Relaxed crystal structures

TmCu3Fe4O12 (Im-3), relaxed in r2SCAN+U:
{"group": "Im-3", "cell": {"a": 7.348}, "sites": [["Tm", "2a", 0, 0, 0], ["Cu", "6b", 0, 0.5, 0.5], ["Fe", "8c", 0.25, 0.25, 0.25], ["O", "24g", 0, 0.164, 0.307]]}

La3NdFe4O12 (Pm), relaxed in r2SCAN+U:
{"group": "Pm", "cell": {"a": 5.594, "b": 7.849, "c": 5.535, "beta": 90.1}, "sites": [["Nd", "1a", 0.042, 0, 0.991], ["La", "1a", 0.5333, 0, 0.5096], ["La", "1b", 0.4604, 0.5, 0.4934], ["La", "1b", 0.9632, 0.5, 0.0089], ["Fe", "2c", -0.0036, 0.2485, 0.5011], ["Fe", "2c", 0.4989, 0.249, 0.0024], ["O", "1a", 0.4743, 0, 0.0796], ["O", "1a", 0.9794, 0, 0.4153], ["O", "1b", 0.0132, 0.5, 0.5782], ["O", "1b", 0.5148, 0.5, 0.9241], ["O", "2c", 0.2806, 0.2063, 0.7189], ["O", "2c", 0.7861, 0.2047, 0.7907], ["O", "2c", 0.7083, 0.2912, 0.2902], ["O", "2c", 0.2099, 0.2901, 0.2156]]}

SrLa3Fe4O12 (P21/m), relaxed in r2SCAN+U:
{"group": "P2_1/m", "cell": {"a": 7.791, "b": 7.908, "c": 7.796, "beta": 90.36}, "sites": [["Sr", "2e", 0.2409, 0.25, 0.2382], ["La", "2e", 0.2381, 0.25, 0.7391], ["La", "2e", 0.7383, 0.25, 0.2408], ["La", "2e", 0.747, 0.25, 0.7365], ["Fe", "2a", 0, 0, 0], ["Fe", "2b", 0.5, 0, 0], ["Fe", "2c", 0, 0, 0.5], ["Fe", "2d", 0.5, 0, 0.5], ["O", "2e", 0.0355, 0.25, 0.4797], ["O", "2e", 0.4693, 0.25, 0.5347], ["O", "2e", 0.5441, 0.25, 0.9726], ["O", "2e", 0.9646, 0.25, 0.0333], ["O", "4f", 0.0213, 0.5371, 0.2476], ["O", "4f", 0.253, 0.5399, 0.5242], ["O", "4f", 0.2546, 0.034, 0.971], ["O", "4f", 0.48, 0.0276, 0.2444]]}
